Relaxed crystal structures

Ti4CuC3 (P63/mmc), relaxed in r2SCAN:
{"group": "P6_3/mmc", "cell": {"a": 3.069, "c": 22.631}, "sites": [["Ti", "4f", "1/3", "2/3", 0.0532], ["Ti", "4e", 0, 0, 0.1605], ["Cu", "2c", "1/3", "2/3", 0.25], ["C", "2a", 0, 0, 0], ["C", "4f", "2/3", "1/3", 0.1126]]}

Ti4CuC3 (P63/mmc), no spin, relaxed in r2SCAN:
{"group": "P6_3/mmc", "cell": {"a": 3.069, "c": 22.631}, "sites": [["Ti", "4f", "1/3", "2/3", 0.0532], ["Ti", "4e", 0, 0, 0.1605], ["Cu", "2c", "1/3", "2/3", 0.25], ["C", "2a", 0, 0, 0], ["C", "4f", "2/3", "1/3", 0.1126]]}

Ti5PbC4 (P63/mmc), relaxed in r2SCAN:
{"group": "P6_3/mmc", "cell": {"a": 3.132, "c": 28.812}, "sites": [["Ti", "2a", 0, 0, 0], ["Ti", "4f", "1/3", "2/3", 0.0831], ["Ti", "4f", "2/3", "1/3", 0.1658], ["Pb", "2c", "1/3", "2/3", 0.25], ["C", "4f", "2/3", "1/3", 0.0432], ["C", "4e", 0, 0, 0.1306]]}

Ti4C3Sb (P63/mmc), relaxed in r2SCAN:
{"group": "P6_3/mmc", "cell": {"a": 3.145, "c": 23.219}, "sites": [["Ti", "4f", "1/3", "2/3", 0.0512], ["Ti", "4e", 0, 0, 0.1533], ["Sb", "2c", "1/3", "2/3", 0.25], ["C", "2a", 0, 0, 0], ["C", "4f", "2/3", "1/3", 0.1082]]}

Ti4Ir2O (Fd-3m), no spin, relaxed in r2SCAN:
{"group": "Fd-3m", "origin": 2, "cell": {"a": 11.613}, "sites": [["Ti", "48f", 0.9423, 0.125, 0.125], ["Ti", "16d", 0.5, 0.5, 0.5], ["Ir", "32e", 0.2837, 0.2837, 0.2837], ["O", "16c", 0, 0, 0]]}

Ti4PbC3 (R-3m), relaxed in r2SCAN:
{"group": "R-3m", "cell": {"a": 3.147, "c": 71.501}, "sites": [["Ti", "3a", 0, 0, 0], ["Ti", "3b", 0, 0, 0.5], ["Ti", "6c", 0, 0, 0.3667], ["Ti", "6c", 0, 0, 0.2666], ["Ti", "6c", 0, 0, 0.1989], ["Pb", "6c", 0, 0, 0.4338], ["C", "6c", 0, 0, 0.316], ["C", "6c", 0, 0, 0.0525], ["C", "6c", 0, 0, 0.1487]]}
